Relaxed crystal structures

ReGeAs (C2/m), relaxed in r2SCAN:
{"group": "C2/m", "cell": {"a": 9.08, "b": 3.226, "c": 7.717, "beta": 120.85}, "sites": [["Re", "4i", 0.1611, 0, 0.211], ["Ge", "4i", 0.3953, 0, 0.0989], ["As", "4i", 0.1405, 0, 0.5275]]}

RhPdAs (Pnma), relaxed in r2SCAN:
{"group": "Pnma", "cell": {"a": 6.637, "b": 3.777, "c": 7.198}, "sites": [["Rh", "4c", 0.8614, 0.25, 0.0751], ["Pd", "4c", 0.9672, 0.25, 0.6551], ["As", "4c", 0.2311, 0.25, 0.12]]}

IrSbAs (P21/c), relaxed in r2SCAN:
{"group": "P2_1/c", "cell": {"a": 6.383, "b": 6.344, "c": 6.442, "beta": 113.64}, "sites": [["Ir", "4e", 0.2847, -0.008, 0.296], ["Sb", "4e", 0.1541, 0.3725, 0.3699], ["As", "4e", 0.3476, 0.6361, 0.1774]]}

RhPdAs (P-62m), relaxed in r2SCAN:
{"group": "P-62m", "cell": {"a": 6.445, "c": 3.717}, "sites": [["Rh", "3f", 0.2638, 0, 0], ["Pd", "3g", 0.6031, 0, 0.5], ["As", "2c", "1/3", "2/3", 0], ["As", "1b", 0, 0, 0.5]]}

MoRhAs (Pnma), relaxed in r2SCAN:
{"group": "Pnma", "cell": {"a": 6.038, "b": 4.04, "c": 7.236}, "sites": [["Rh", "4c", 0.8584, 0.25, 0.0676], ["Mo", "4c", 0.9685, 0.25, 0.6733], ["As", "4c", 0.2552, 0.25, 0.1156]]}

RhPtAs (Pnma), relaxed in r2SCAN:
{"group": "Pnma", "cell": {"a": 7.231, "b": 3.626, "c": 7.101}, "sites": [["Rh", "4c", 0.8795, 0.25, 0.0965], ["Pt", "4c", 0.9281, 0.25, 0.6432], ["As", "4c", 0.2157, 0.25, 0.1211]]}

RhPtAs (Pnma), relaxed in r2SCAN:
{"group": "Pnma", "cell": {"a": 6.365, "b": 3.611, "c": 8.127}, "sites": [["Pt", "4c", 0.8939, 0.25, 0.1062], ["Rh", "4c", 0.9697, 0.25, 0.642], ["As", "4c", 0.2712, 0.25, 0.1095]]}
